Relaxed structures from a DFT study of these cases:
- Ta in place of one Ti atom 1.3 Å below the Al-terminated Al3Ti(110) surface
- Ta in place of one Ti atom 4.0 Å below the Al-terminated Al3Ti(110) surface

They can include metastable forms, forms that only their symmetry keeps from distorting, and reference structures, such as a clean host or a free molecule. Many lattices were held, and may come from another functional. Learned potentials proposed many of the starting structures, and made any amorphous part.

A slab (42 Al, 1 Ta and 11 Ti atoms), relaxed in rev-vdW-DF2 with the first 18 atoms held:
54
Lattice="9.1961 0 0 -4.0263 7.6053 0 0 0 24.3" pbc="T T F"
Al 4.598 0 5.5
Al 6.992 1.268 5.5
Al 0.191 2.535 5.5
Al 2.585 3.803 5.5
Al 4.979 5.07 5.5
Al -1.823 6.338 5.5
Ti 0 0 6.854
Al 2.394 1.268 6.854
Ti 4.789 2.535 6.854
Al -2.013 3.803 6.854
Ti 0.381 5.07 6.854
Al 2.776 6.338 6.854
Al 4.598 0 8.209
Al 6.992 1.268 8.209
Al 0.191 2.535 8.209
Al 2.585 3.803 8.209
Al 4.979 5.07 8.209
Al -1.823 6.338 8.209
Al 0.002 0 9.567
Ti 2.396 1.268 9.636
Al 4.789 2.535 9.566
Ti 7.182 3.802 9.636
Al 0.38 5.069 9.567
Ti 2.776 6.338 9.627
Al 4.598 0 10.934
Al 6.993 1.268 10.934
Al 0.191 2.535 10.937
Al 2.585 3.802 10.934
Al 4.981 5.07 10.933
Al -1.822 6.338 10.937
Ti -0.001 0 12.274
Al 2.392 1.266 12.328
Ti 4.789 2.535 12.267
Al -2.01 3.803 12.328
Ti 0.382 5.071 12.274
Al 2.776 6.337 12.296
Al 4.595 0.011 13.629
Al 6.984 1.276 13.629
Al 0.191 2.534 13.643
Al 2.592 3.794 13.629
Al 4.982 5.059 13.628
Al -1.823 6.338 13.643
Ta 2.775 6.338 15.007
Ti 2.399 1.27 15.058
Ti 7.177 3.8 15.058
Al 0.018 0.01 15.184
Al 4.788 2.535 15.206
Al 0.361 5.061 15.183
Al 6.999 1.256 16.271
Al 0.19 2.535 16.298
Al 2.576 3.815 16.271
Al 4.973 5.084 16.27
Al -1.823 6.338 16.298
Al 0.576 7.592 16.271

A slab (42 Al, 1 Ta and 11 Ti atoms), relaxed in rev-vdW-DF2 with the first 18 atoms held:
54
Lattice="9.1961 0 0 -4.0263 7.6053 0 0 0 24.3" pbc="T T F"
Al 4.598 0 5.5
Al 6.992 1.268 5.5
Al 0.191 2.535 5.5
Al 2.585 3.803 5.5
Al 4.979 5.07 5.5
Al -1.823 6.338 5.5
Ti 0 0 6.854
Al 2.394 1.268 6.854
Ti 4.789 2.535 6.854
Al -2.013 3.803 6.854
Ti 0.381 5.07 6.854
Al 2.776 6.338 6.854
Al 4.598 0 8.209
Al 6.992 1.268 8.209
Al 0.191 2.535 8.209
Al 2.585 3.803 8.209
Al 4.979 5.07 8.209
Al -1.823 6.338 8.209
Al 4.789 2.534 9.548
Al 0 0 9.562
Ti 2.39 1.265 9.631
Ti -2.008 3.805 9.63
Al 0.382 5.07 9.562
Ti 2.776 6.338 9.63
Al 6.995 1.261 10.937
Al 0.191 2.535 10.933
Al 2.583 3.809 10.937
Al 4.975 5.076 10.937
Al -1.822 6.338 10.933
Al 0.577 7.599 10.937
Ti 0.001 0.001 12.266
Al 2.38 1.26 12.321
Ta 4.789 2.535 12.263
Al -1.998 3.811 12.321
Ti 0.381 5.07 12.266
Al 2.776 6.338 12.327
Al 6.994 1.264 13.637
Al 0.191 2.536 13.637
Al 2.584 3.807 13.638
Al 4.977 5.074 13.638
Al -1.822 6.338 13.637
Al 0.575 7.602 13.638
Ti 2.393 1.267 15.032
Ti -2.012 3.803 15.032
Ti 2.775 6.338 15.048
Al 0 0 15.192
Al 4.789 2.535 15.167
Al 0.38 5.07 15.192
Al 4.596 0.005 16.285
Al 6.989 1.271 16.285
Al 0.191 2.535 16.287
Al 2.588 3.799 16.285
Al 4.98 5.065 16.285
Al -1.823 6.338 16.287
